Relaxed structures from a DFT study of 3-hexyne adsorbed on bare RuO2(110)

They can include metastable forms and reference structures, such as a clean host or a free molecule. Learned potentials proposed many of the starting structures, and made any amorphous part.

A slab (C6H10O72Ru36, net moment 9 μB), relaxed in r2SCAN+rVV10 with the first 36 atoms held:
124
Lattice="11.253 0 0 -4.1649 10.4539 0 0 0 33" pbc="T T F"
O 0 0 5
O 8.683 1.742 5
O 6.114 3.484 5
O 3.544 5.227 5
O 0.975 6.969 5
O -1.594 8.711 5
O 2.367 0.725 6.229
Ru 4.341 0.871 6.229
Ru 9.967 0.871 6.229
O 6.316 1.017 6.229
O -0.202 2.467 6.229
Ru 1.772 2.613 6.229
Ru 7.398 2.613 6.229
O 3.747 2.759 6.229
O 8.481 4.21 6.229
Ru -0.797 4.356 6.229
Ru 4.829 4.356 6.229
O 1.177 4.501 6.229
O 5.911 5.952 6.229
Ru 2.26 6.098 6.229
Ru 7.886 6.098 6.229
O -1.392 6.244 6.229
O 3.342 7.694 6.229
Ru -0.31 7.84 6.229
Ru 5.316 7.84 6.229
O 7.29 7.986 6.229
O 0.773 9.436 6.229
Ru -2.879 9.582 6.229
Ru 2.747 9.582 6.229
O 4.721 9.728 6.229
O 0 0 7.457
O 8.683 1.742 7.457
O 6.114 3.484 7.457
O 3.544 5.227 7.457
O 0.975 6.969 7.457
O -1.594 8.711 7.457
O 4.345 0.871 8.102
O 1.773 2.615 8.101
O -0.797 4.359 8.104
O 7.888 6.098 8.104
O 5.316 7.842 8.103
O 2.747 9.585 8.103
Ru 5.628 0 9.33
Ru 3.057 1.742 9.326
Ru 0.488 3.485 9.326
Ru 9.168 5.227 9.335
Ru 6.604 6.969 9.33
Ru 4.028 8.711 9.328
Ru 11.25 0.003 9.402
O 1.975 0.147 9.378
O 6.711 1.597 9.393
Ru 8.687 1.741 9.419
O -0.596 1.891 9.374
O 4.139 3.339 9.376
Ru 6.113 3.486 9.415
O 8.088 3.63 9.388
O 1.57 5.083 9.393
Ru 3.546 5.227 9.415
O 5.52 5.374 9.372
O -1 6.823 9.386
Ru 0.971 6.973 9.419
O 2.948 7.115 9.387
O 7.685 8.566 9.384
Ru -1.591 8.71 9.406
O 0.382 8.858 9.377
O 5.113 10.308 9.383
O 4.341 0.87 10.566
O 1.772 2.61 10.566
O -0.798 4.349 10.566
O 7.882 6.095 10.577
O 5.313 7.839 10.557
O 2.743 9.581 10.578
O -0.006 0.03 11.319
O 6.107 3.5 11.345
O 3.562 5.227 11.346
O -1.568 8.71 11.327
O 8.682 1.75 11.378
O 0.989 6.979 11.38
Ru 4.352 0.873 12.417
Ru 1.778 2.616 12.418
Ru -0.787 4.346 12.42
Ru 7.895 6.109 12.44
Ru 5.317 7.849 12.407
Ru 2.739 9.584 12.434
O 7.286 8.004 12.51
Ru -2.869 9.603 12.482
O 2.387 0.739 12.581
Ru 9.925 0.893 12.624
O 6.298 1.004 12.642
O -0.194 2.464 12.63
O 3.739 2.739 12.616
O 8.502 4.237 12.62
O 1.175 4.474 12.632
O 5.931 5.992 12.631
O -1.377 6.226 12.562
O 3.366 7.716 12.644
Ru -0.276 7.798 12.623
O 0.766 9.439 12.646
O 4.712 9.725 12.605
Ru 7.38 2.639 12.692
Ru 4.837 4.366 12.678
Ru 2.289 6.082 12.696
O 8.631 1.777 13.793
O 6.107 3.513 13.825
O 3.567 5.215 13.827
O 1.02 6.917 13.793
O -4.041 10.32 13.933
O -1.86 8.722 13.964
H 8.616 5.996 14.619
C -2.712 8.708 15.025
C 7.433 9.533 15.018
H 7.086 6.411 15.453
C 8.167 6.315 15.574
H 5.44 9.395 15.689
H 10.228 1.344 15.829
C -2.443 7.635 16.026
H -1.361 7.507 16.114
C 6.419 9.674 16.101
H 8.362 5.498 16.271
C 10.499 0.656 16.63
H 6.632 8.977 16.911
H -2.822 7.909 17.011
H 0.203 0.968 17.053
H 9.736 0.729 17.406

A slab (C6H10O72Ru36, net moment 8.9 μB), relaxed in r2SCAN+rVV10 with the first 36 atoms held:
124
Lattice="11.253 0 0 -4.1649 10.4539 0 0 0 33" pbc="T T F"
O 0 0 5
O 8.683 1.742 5
O 6.114 3.484 5
O 3.544 5.227 5
O 0.975 6.969 5
O -1.594 8.711 5
O 2.367 0.725 6.229
Ru 4.341 0.871 6.229
Ru 9.967 0.871 6.229
O 6.316 1.017 6.229
O -0.202 2.467 6.229
Ru 1.772 2.613 6.229
Ru 7.398 2.613 6.229
O 3.747 2.759 6.229
O 8.481 4.21 6.229
Ru -0.797 4.356 6.229
Ru 4.829 4.356 6.229
O 1.177 4.501 6.229
O 5.911 5.952 6.229
Ru 2.26 6.098 6.229
Ru 7.886 6.098 6.229
O -1.392 6.244 6.229
O 3.342 7.694 6.229
Ru -0.31 7.84 6.229
Ru 5.316 7.84 6.229
O 7.29 7.986 6.229
O 0.773 9.436 6.229
Ru -2.879 9.582 6.229
Ru 2.747 9.582 6.229
O 4.721 9.728 6.229
O 0 0 7.457
O 8.683 1.742 7.457
O 6.114 3.484 7.457
O 3.544 5.227 7.457
O 0.975 6.969 7.457
O -1.594 8.711 7.457
O 4.343 0.87 8.102
O 1.77 2.614 8.102
O -0.798 4.355 8.104
O 7.887 6.096 8.102
O 5.314 7.84 8.102
O 2.747 9.582 8.103
Ru 5.628 0 9.33
Ru 3.056 1.741 9.326
Ru 0.487 3.486 9.331
Ru -2.082 5.225 9.33
Ru 6.602 6.97 9.326
Ru 4.03 8.711 9.33
Ru 11.249 0.002 9.405
O 1.974 0.145 9.382
O 6.71 1.596 9.391
Ru 8.686 1.74 9.42
O -0.596 1.89 9.38
O 4.139 3.337 9.374
Ru 6.113 3.485 9.415
O 8.088 3.629 9.392
O 1.57 5.082 9.391
Ru 3.545 5.226 9.415
O 5.519 5.373 9.374
O -0.999 6.821 9.379
Ru 0.971 6.971 9.42
O 2.947 7.114 9.392
O 7.684 8.565 9.381
Ru -1.591 8.708 9.405
O 0.382 8.857 9.38
O 5.111 10.308 9.379
O 4.341 0.87 10.564
O 1.771 2.612 10.566
O -0.797 4.356 10.575
O 7.887 6.099 10.565
O 5.316 7.841 10.564
O 2.747 9.582 10.575
O 11.231 0.013 11.323
O 6.101 3.491 11.346
O 3.555 5.218 11.346
O -1.575 8.695 11.323
O 8.678 1.744 11.382
O 0.979 6.965 11.382
Ru 4.343 0.868 12.416
Ru 1.769 2.611 12.418
Ru -0.798 4.356 12.432
Ru 7.888 6.098 12.418
Ru 5.314 7.842 12.416
Ru 2.747 9.582 12.431
Ru -2.882 9.58 12.479
O 2.371 0.727 12.553
Ru 9.926 0.9 12.626
O 6.293 0.998 12.638
O -0.202 2.473 12.61
O 3.728 2.731 12.624
O 8.489 4.238 12.637
O 1.168 4.471 12.638
O 5.929 5.978 12.622
O -1.394 6.24 12.619
O 3.364 7.712 12.637
Ru -0.267 7.812 12.627
O 7.284 7.98 12.556
O 0.777 9.44 12.616
O 4.718 9.725 12.62
Ru 7.372 2.632 12.696
Ru 4.828 4.355 12.678
Ru 2.285 6.078 12.696
O 8.631 1.782 13.795
O 6.093 3.499 13.826
O 3.564 5.211 13.826
O 1.028 6.93 13.796
O -1.758 8.823 13.932
O -3.991 10.355 13.934
C -2.268 9.249 15.119
C -3.405 10.035 15.12
H -0.301 2.114 15.38
H -1.144 6.761 15.518
H -0.473 9.056 16.204
C 0.089 0.189 16.304
C 0.179 1.72 16.277
H 1.221 2.048 16.291
C -1.52 8.748 16.307
H 6.121 10.349 16.285
C -1.578 7.219 16.408
H -2.61 6.876 16.512
H -0.327 2.15 17.142
H -1.901 9.207 17.219
H -3.65 10.251 17.227
H -1.011 6.87 17.272

A slab (C6H10O72Ru36, net moment 8.9 μB), relaxed in r2SCAN+rVV10 with the first 36 atoms held:
124
Lattice="11.253 0 0 -4.1649 10.4539 0 0 0 33" pbc="T T F"
O 0 0 5
O 8.683 1.742 5
O 6.114 3.484 5
O 3.544 5.227 5
O 0.975 6.969 5
O -1.594 8.711 5
O 2.367 0.725 6.229
Ru 4.341 0.871 6.229
Ru 9.967 0.871 6.229
O 6.316 1.017 6.229
O -0.202 2.467 6.229
Ru 1.772 2.613 6.229
Ru 7.398 2.613 6.229
O 3.747 2.759 6.229
O 8.481 4.21 6.229
Ru -0.797 4.356 6.229
Ru 4.829 4.356 6.229
O 1.177 4.501 6.229
O 5.911 5.952 6.229
Ru 2.26 6.098 6.229
Ru 7.886 6.098 6.229
O -1.392 6.244 6.229
O 3.342 7.694 6.229
Ru -0.31 7.84 6.229
Ru 5.316 7.84 6.229
O 7.29 7.986 6.229
O 0.773 9.436 6.229
Ru -2.879 9.582 6.229
Ru 2.747 9.582 6.229
O 4.721 9.728 6.229
O 0 0 7.457
O 8.683 1.742 7.457
O 6.114 3.484 7.457
O 3.544 5.227 7.457
O 0.975 6.969 7.457
O -1.594 8.711 7.457
O 4.343 0.87 8.102
O 1.771 2.615 8.102
O -0.797 4.356 8.104
O 7.888 6.096 8.102
O 5.315 7.841 8.102
O 2.747 9.582 8.103
Ru 5.628 0 9.33
Ru 3.056 1.741 9.326
Ru 0.487 3.486 9.331
Ru -2.082 5.225 9.331
Ru 6.602 6.97 9.326
Ru 4.03 8.711 9.33
Ru 11.249 0.002 9.405
O 1.974 0.145 9.381
O 6.711 1.597 9.391
Ru 8.687 1.74 9.42
O -0.596 1.89 9.38
O 4.139 3.338 9.374
Ru 6.113 3.485 9.415
O 8.088 3.629 9.392
O 1.57 5.082 9.392
Ru 3.545 5.226 9.415
O 5.519 5.373 9.374
O -0.999 6.821 9.38
Ru 0.972 6.971 9.42
O 2.948 7.114 9.391
O 7.684 8.566 9.381
Ru -1.591 8.709 9.405
O 0.382 8.857 9.38
O 5.112 10.308 9.38
O 4.342 0.87 10.564
O 1.771 2.613 10.565
O -0.797 4.356 10.575
O 7.887 6.099 10.565
O 5.317 7.841 10.564
O 2.747 9.583 10.575
O 11.232 0.014 11.323
O 6.102 3.492 11.346
O 3.556 5.219 11.346
O -1.574 8.697 11.323
O 8.679 1.745 11.382
O 0.98 6.966 11.382
Ru 4.344 0.868 12.416
Ru 1.77 2.612 12.418
Ru -0.797 4.356 12.432
Ru 7.889 6.099 12.418
Ru 5.315 7.843 12.416
Ru 2.747 9.583 12.431
Ru -2.88 9.582 12.479
O 2.372 0.729 12.554
Ru 9.926 0.9 12.627
O 6.294 0.999 12.637
O -0.201 2.472 12.615
O 3.729 2.732 12.623
O 8.49 4.239 12.638
O 1.169 4.472 12.638
O 5.93 5.979 12.623
O -1.393 6.239 12.616
O 3.365 7.712 12.637
Ru -0.267 7.812 12.627
O 7.286 7.982 12.555
O 0.777 9.44 12.618
O 4.717 9.725 12.618
Ru 7.373 2.632 12.696
Ru 4.829 4.356 12.678
Ru 2.286 6.079 12.696
O 8.631 1.782 13.795
O 6.094 3.499 13.826
O 3.565 5.212 13.826
O 1.028 6.93 13.796
O -1.762 8.818 13.932
O -3.996 10.349 13.933
C -2.304 9.199 15.121
C -3.442 9.984 15.121
H -0.368 2.044 15.441
H -1.205 6.691 15.461
H -0.538 8.957 16.242
C 0.019 0.092 16.309
C 0.093 1.624 16.336
C -1.589 8.652 16.309
H 6.055 10.243 16.255
H 1.131 1.961 16.388
H -2.695 6.782 16.421
C -1.659 7.122 16.355
H -0.439 2.018 17.202
H -1.117 6.739 17.22
H -1.99 9.082 17.226
H -3.738 10.127 17.227

A slab (C6H10O72Ru36, net moment 9 μB), relaxed in r2SCAN+rVV10 with the first 36 atoms held:
124
Lattice="11.253 0 0 -4.1649 10.4539 0 0 0 33" pbc="T T F"
O 0 0 5
O 8.683 1.742 5
O 6.114 3.484 5
O 3.544 5.227 5
O 0.975 6.969 5
O -1.594 8.711 5
O 2.367 0.725 6.229
Ru 4.341 0.871 6.229
Ru 9.967 0.871 6.229
O 6.316 1.017 6.229
O -0.202 2.467 6.229
Ru 1.772 2.613 6.229
Ru 7.398 2.613 6.229
O 3.747 2.759 6.229
O 8.481 4.21 6.229
Ru -0.797 4.356 6.229
Ru 4.829 4.356 6.229
O 1.177 4.501 6.229
O 5.911 5.952 6.229
Ru 2.26 6.098 6.229
Ru 7.886 6.098 6.229
O -1.392 6.244 6.229
O 3.342 7.694 6.229
Ru -0.31 7.84 6.229
Ru 5.316 7.84 6.229
O 7.29 7.986 6.229
O 0.773 9.436 6.229
Ru -2.879 9.582 6.229
Ru 2.747 9.582 6.229
O 4.721 9.728 6.229
O 0 0 7.457
O 8.683 1.742 7.457
O 6.114 3.484 7.457
O 3.544 5.227 7.457
O 0.975 6.969 7.457
O -1.594 8.711 7.457
O 4.343 0.874 8.103
O 1.776 2.614 8.102
O -0.796 4.359 8.101
O 7.887 6.102 8.104
O 5.319 7.841 8.105
O 2.748 9.585 8.103
Ru 5.625 0.001 9.328
Ru 3.06 1.744 9.33
Ru 0.488 3.485 9.326
Ru -2.081 5.228 9.326
Ru 6.599 6.97 9.335
Ru 4.036 8.713 9.33
Ru 0.005 0 9.405
O 1.978 0.147 9.377
O 6.709 1.597 9.383
Ru 8.681 1.746 9.403
O -0.593 1.89 9.377
O 4.142 3.34 9.393
Ru 6.118 3.484 9.419
O 8.088 3.634 9.373
O 1.571 5.082 9.376
Ru 3.545 5.229 9.415
O 5.519 5.373 9.387
O -0.999 6.826 9.394
Ru 0.977 6.971 9.415
O 2.951 7.117 9.372
O 7.684 8.566 9.386
Ru -1.597 8.716 9.419
O 0.379 8.858 9.387
O 5.116 10.31 9.384
O 4.34 0.87 10.578
O 1.773 2.613 10.566
O -0.796 4.354 10.566
O 7.886 6.093 10.566
O 5.314 7.838 10.577
O 2.744 9.582 10.558
O 0.029 0 11.326
O 8.678 1.774 11.319
O 3.539 5.244 11.346
O 0.994 6.971 11.346
O 6.114 3.495 11.378
O -1.578 8.723 11.38
Ru 4.337 0.875 12.434
Ru 1.784 2.617 12.417
Ru -0.79 4.361 12.418
Ru 7.898 6.091 12.42
Ru 5.328 7.854 12.439
Ru 2.749 9.593 12.409
Ru 9.981 0.893 12.481
O 4.719 9.748 12.512
O 2.363 0.73 12.646
O 6.309 1.016 12.606
O -0.181 2.483 12.579
Ru 7.357 2.638 12.624
O 3.731 2.748 12.642
O 8.491 4.209 12.63
O 1.171 4.483 12.616
O 5.934 5.983 12.623
O -1.393 6.218 12.632
O 3.364 7.736 12.633
O 7.308 7.971 12.562
Ru -2.844 9.543 12.623
O 0.798 9.46 12.645
Ru 4.812 4.383 12.693
Ru 2.269 6.11 12.678
Ru -0.279 7.827 12.696
O 6.063 3.521 13.793
O 3.538 5.257 13.826
O 0.999 6.96 13.827
O -1.548 8.662 13.793
O 8.811 1.612 13.932
O 10.995 0.015 13.961
H 6.079 7.755 14.639
C 10.151 0.01 15.029
C 9.042 0.835 15.023
H 4.553 8.156 15.483
C 5.636 8.072 15.596
H 7.054 0.712 15.716
H 7.689 3.113 15.824
C 6.266 9.402 16.037
C 8.039 0.991 16.115
H 7.35 9.286 16.123
H 5.846 7.262 16.297
C 7.966 2.432 16.629
H 8.259 0.301 16.929
H 8.929 2.746 17.037
H 5.887 9.68 17.021
H 7.214 2.518 17.413

A slab (C6H10O72Ru36, net moment 9.1 μB), relaxed in r2SCAN+rVV10 with the first 36 atoms held:
124
Lattice="11.253 0 0 -4.1649 10.4539 0 0 0 33" pbc="T T F"
O 0 0 5
O 8.683 1.742 5
O 6.114 3.484 5
O 3.544 5.227 5
O 0.975 6.969 5
O -1.594 8.711 5
O 2.367 0.725 6.229
Ru 4.341 0.871 6.229
Ru 9.967 0.871 6.229
O 6.316 1.017 6.229
O -0.202 2.467 6.229
Ru 1.772 2.613 6.229
Ru 7.398 2.613 6.229
O 3.747 2.759 6.229
O 8.481 4.21 6.229
Ru -0.797 4.356 6.229
Ru 4.829 4.356 6.229
O 1.177 4.501 6.229
O 5.911 5.952 6.229
Ru 2.26 6.098 6.229
Ru 7.886 6.098 6.229
O -1.392 6.244 6.229
O 3.342 7.694 6.229
Ru -0.31 7.84 6.229
Ru 5.316 7.84 6.229
O 7.29 7.986 6.229
O 0.773 9.436 6.229
Ru -2.879 9.582 6.229
Ru 2.747 9.582 6.229
O 4.721 9.728 6.229
O 0 0 7.457
O 8.683 1.742 7.457
O 6.114 3.484 7.457
O 3.544 5.227 7.457
O 0.975 6.969 7.457
O -1.594 8.711 7.457
O 4.345 0.876 8.102
O 1.78 2.619 8.1
O -0.791 4.365 8.102
O 7.897 6.115 8.101
O 5.322 7.85 8.101
O 2.749 9.592 8.1
Ru 5.63 0.005 9.329
Ru 3.06 1.747 9.329
Ru 0.491 3.489 9.319
Ru 9.157 5.253 9.338
Ru 6.63 6.967 9.337
Ru 4.034 8.716 9.319
Ru 0.002 0.011 9.411
O 1.978 0.156 9.377
O 6.71 1.604 9.386
Ru 8.684 1.756 9.412
O -0.595 1.897 9.365
O 4.145 3.342 9.386
Ru 6.12 3.494 9.416
O 8.09 3.643 9.359
O 1.578 5.084 9.391
Ru 3.556 5.232 9.412
O 5.53 5.379 9.358
O -0.995 6.832 9.397
Ru 0.983 6.975 9.411
O 2.957 7.119 9.365
O 7.69 8.573 9.396
Ru -1.588 8.722 9.427
O 0.387 8.864 9.377
O 5.113 10.317 9.391
O -0.808 4.345 10.547
O 5.311 7.827 10.547
O 4.341 0.87 10.572
O 1.771 2.609 10.572
O 7.861 6.064 10.586
O 2.742 9.58 10.573
O -0.003 0.062 11.344
O 8.684 1.797 11.341
O 6.138 3.523 11.348
O 3.595 5.248 11.341
O 1.033 6.99 11.344
O -1.57 8.749 11.347
Ru 4.352 0.886 12.423
Ru 1.786 2.62 12.426
Ru -0.781 4.375 12.392
Ru 5.328 7.862 12.391
Ru 2.748 9.597 12.427
O -1.341 6.245 12.481
O 7.273 8.036 12.482
O 6.308 1.017 12.61
O -0.186 2.511 12.648
O 3.75 2.752 12.609
O 1.184 4.489 12.58
O 3.377 7.726 12.647
Ru -0.269 7.815 12.581
Ru -2.92 9.614 12.582
O 4.707 9.73 12.581
O 2.389 0.737 12.661
Ru 9.948 0.908 12.682
Ru 7.411 2.645 12.675
O 8.52 4.262 12.706
Ru 4.853 4.38 12.677
O 5.944 6.011 12.719
Ru 2.3 6.093 12.681
Ru 7.924 6.152 12.655
O 0.774 9.46 12.666
O 11.198 0.028 13.759
O 8.658 1.743 13.814
O 6.116 3.487 13.807
O 3.552 5.202 13.814
O 1.02 6.925 13.757
O -1.717 8.538 13.889
C 8.258 6.647 14.581
C -2.255 7.749 14.877
H 8.994 4.036 15.249
H 6.803 5.23 15.244
C 7.691 5.735 15.633
H 0.07 8.995 15.733
C 8.7 4.675 16.085
C -1.915 8.267 16.24
H -2.349 9.271 16.329
H 0.06 7.361 16.381
H -1.655 5.14 16.498
H 7.358 6.324 16.495
C -0.403 8.345 16.47
H 8.262 4.027 16.846
H -2.381 7.643 17.002
H -0.191 8.742 17.464

A slab (C6H10O72Ru36, net moment 5.4 μB), relaxed in rev-vdW-DF2 with the first 36 atoms held:
124
Lattice="11.316 0 0 -4.1882 10.5124 0 0 0 33.1848" pbc="T T F"
O 0 0 5.028
O 8.732 1.752 5.028
O 6.148 3.503 5.028
O 3.564 5.256 5.028
O 0.981 7.008 5.028
O -1.603 8.76 5.028
O 2.38 0.729 6.264
Ru 4.365 0.876 6.264
Ru 10.023 0.876 6.264
O 6.351 1.023 6.264
O -0.203 2.481 6.264
Ru 1.782 2.628 6.264
Ru 7.439 2.628 6.264
O 3.768 2.775 6.264
O 8.528 4.234 6.264
Ru -0.802 4.38 6.264
Ru 4.856 4.38 6.264
O 1.184 4.526 6.264
O 5.944 5.985 6.264
Ru 2.273 6.132 6.264
Ru 7.93 6.132 6.264
O -1.4 6.279 6.264
O 3.361 7.737 6.264
Ru -0.312 7.884 6.264
Ru 5.346 7.884 6.264
O 7.331 8.031 6.264
O 0.777 9.489 6.264
Ru -2.895 9.636 6.264
Ru 2.762 9.636 6.264
O 4.747 9.783 6.264
O 0 0 7.499
O 8.732 1.752 7.499
O 6.148 3.503 7.499
O 3.564 5.256 7.499
O 0.981 7.008 7.499
O -1.603 8.76 7.499
O 4.368 0.876 8.159
O 1.782 2.63 8.159
O -0.802 4.38 8.16
O 7.93 6.13 8.159
O 5.344 7.883 8.159
O 2.762 9.636 8.16
Ru 5.66 0.001 9.379
Ru 11.314 0.001 9.443
O 1.981 0.14 9.428
O 6.756 1.612 9.442
Ru 3.074 1.752 9.376
O -0.601 1.893 9.426
O 4.168 3.365 9.431
Ru 0.491 3.506 9.379
O 8.131 3.64 9.442
O 1.581 5.12 9.442
Ru 9.222 5.254 9.379
O 5.545 5.395 9.431
O -1.002 6.867 9.426
Ru 6.638 7.008 9.375
O 2.957 7.148 9.442
O 7.731 8.62 9.428
Ru -1.602 8.759 9.444
Ru 4.053 8.759 9.379
O 0.377 8.902 9.426
O 5.147 10.37 9.426
Ru 8.738 1.748 9.459
Ru 6.148 3.504 9.458
Ru 3.564 5.256 9.458
Ru 0.975 7.012 9.459
O 4.364 0.871 10.603
O 1.779 2.624 10.604
O -0.802 4.38 10.611
O 7.934 6.136 10.604
O 5.349 7.888 10.603
O 2.762 9.636 10.61
O 11.294 0.015 11.372
O 8.74 1.746 11.431
O 6.147 3.505 11.393
O 3.565 5.255 11.393
O 0.972 7.014 11.431
O -1.581 8.744 11.372
Ru 4.369 0.877 12.481
Ru 1.783 2.63 12.482
Ru -0.802 4.38 12.494
Ru 7.929 6.13 12.482
Ru 5.344 7.882 12.481
Ru -2.896 9.636 12.532
Ru 2.762 9.636 12.493
O 2.389 0.74 12.59
O 6.336 1 12.644
O -0.188 2.492 12.648
O 3.75 2.748 12.634
O 8.544 4.258 12.644
O 1.168 4.502 12.644
O 5.962 6.012 12.634
O -1.415 6.268 12.649
O 3.376 7.76 12.645
O 7.323 8.02 12.589
O 0.781 9.508 12.647
O 4.743 9.764 12.648
Ru 9.994 0.896 12.684
Ru 7.428 2.637 12.713
Ru 4.856 4.38 12.706
Ru 2.284 6.123 12.713
Ru -0.281 7.864 12.684
O 8.716 1.768 13.812
O 6.144 3.508 13.821
O 3.569 5.252 13.821
O 0.997 6.992 13.812
O -1.784 8.879 14.009
O -4.005 10.396 14.01
C -2.311 9.252 15.2
C -3.464 10.042 15.201
H -0.27 2.091 15.577
H -1.307 6.699 15.6
H -0.525 8.974 16.299
H 6.078 10.339 16.314
C 0.02 0.089 16.396
C -1.593 8.71 16.395
C 0.155 1.62 16.475
C -1.722 7.181 16.496
H 1.211 1.916 16.562
H 8.54 6.882 16.599
H -0.387 2.01 17.348
H -1.961 9.189 17.312
H -3.791 10.134 17.315
H -1.169 6.804 17.368

A slab (C6H10O72Ru36, net moment 6.8 μB), relaxed in vdW-DF2 with the first 36 atoms held:
124
Lattice="11.6063 0 0 -4.2956 10.7821 0 0 0 34.0362" pbc="T T F"
O 0 0 5.157
O 8.956 1.797 5.157
O 6.306 3.593 5.157
O 3.655 5.391 5.157
O 1.006 7.188 5.157
O -1.644 8.985 5.157
O 2.441 0.748 6.425
Ru 4.477 0.898 6.425
Ru 10.28 0.898 6.425
O 6.514 1.049 6.425
O -0.208 2.545 6.425
Ru 1.828 2.695 6.425
Ru 7.63 2.695 6.425
O 3.865 2.846 6.425
O 8.747 4.342 6.425
Ru -0.822 4.493 6.425
Ru 4.981 4.493 6.425
O 1.214 4.642 6.425
O 6.097 6.139 6.425
Ru 2.331 6.29 6.425
Ru 8.134 6.29 6.425
O -1.436 6.44 6.425
O 3.447 7.936 6.425
Ru -0.32 8.086 6.425
Ru 5.483 8.086 6.425
O 7.519 8.237 6.425
O 0.797 9.732 6.425
Ru -2.969 9.883 6.425
Ru 2.833 9.883 6.425
O 4.869 10.034 6.425
O 0 0 7.691
O 8.956 1.797 7.691
O 6.306 3.593 7.691
O 3.655 5.391 7.691
O 1.006 7.188 7.691
O -1.644 8.985 7.691
O 4.479 0.898 8.369
O 1.827 2.696 8.369
O -0.822 4.492 8.37
O 8.135 6.288 8.369
O 5.482 8.086 8.369
O 2.833 9.883 8.37
Ru 5.804 0 9.625
Ru 3.154 1.797 9.621
Ru 0.503 3.595 9.625
Ru -2.147 5.39 9.625
Ru 6.809 7.187 9.621
Ru 4.157 8.985 9.625
Ru -0.001 0.001 9.691
O 2.034 0.146 9.673
O 6.925 1.65 9.682
Ru 8.961 1.794 9.698
O -0.615 1.943 9.672
O 4.273 3.448 9.673
Ru 6.306 3.594 9.702
O 8.341 3.738 9.682
O 1.621 5.247 9.682
Ru 3.655 5.391 9.702
O 5.689 5.537 9.673
O -1.029 7.041 9.672
Ru 1.001 7.191 9.698
O 3.037 7.335 9.682
O 7.928 8.839 9.673
Ru -1.643 8.984 9.691
O 0.389 9.133 9.671
O 5.278 10.634 9.672
O 4.476 0.893 10.887
O 1.824 2.692 10.887
O -0.822 4.492 10.895
O 8.138 6.293 10.888
O 5.486 8.091 10.887
O 2.833 9.884 10.894
O 11.59 0.012 11.672
O 8.954 1.799 11.712
O 6.302 3.597 11.683
O 3.66 5.388 11.683
O 1.009 7.186 11.712
O -1.627 8.973 11.673
Ru 4.48 0.898 12.807
Ru 1.827 2.696 12.808
Ru -0.822 4.492 12.821
Ru 8.135 6.289 12.808
Ru 5.482 8.088 12.807
Ru 2.833 9.884 12.82
O 2.45 0.759 12.933
O 7.513 8.227 12.933
Ru -2.97 9.884 12.867
Ru 10.23 0.932 13.003
O 6.493 1.023 12.995
O -0.199 2.548 12.985
O 3.844 2.816 12.978
O 8.764 4.373 12.995
Ru 4.981 4.492 13.039
O 1.198 4.612 12.996
O 6.118 6.17 12.978
O -1.445 6.436 12.985
O 3.469 7.962 12.995
Ru -0.268 8.052 13.003
O 0.797 9.743 12.982
O 4.869 10.024 12.982
Ru 7.614 2.708 13.06
Ru 2.348 6.277 13.06
O 8.925 1.823 14.177
O 6.299 3.6 14.185
O 3.663 5.386 14.185
O 1.038 7.162 14.177
O -1.854 9.124 14.41
O -4.088 10.643 14.409
C -2.393 9.481 15.6
C -3.559 10.274 15.6
H -1.433 6.894 16.039
H -0.233 2.072 16.055
H -0.616 9.168 16.709
H 6.262 10.572 16.699
C 0.014 0.031 16.807
C -1.68 8.929 16.808
C 0.166 1.571 16.939
C -1.838 7.388 16.924
H 8.716 7.112 17.029
H 1.216 1.849 17.055
H -2.039 9.412 17.717
H -3.929 10.323 17.715
H -0.385 1.931 17.81
H -1.295 7.019 17.797
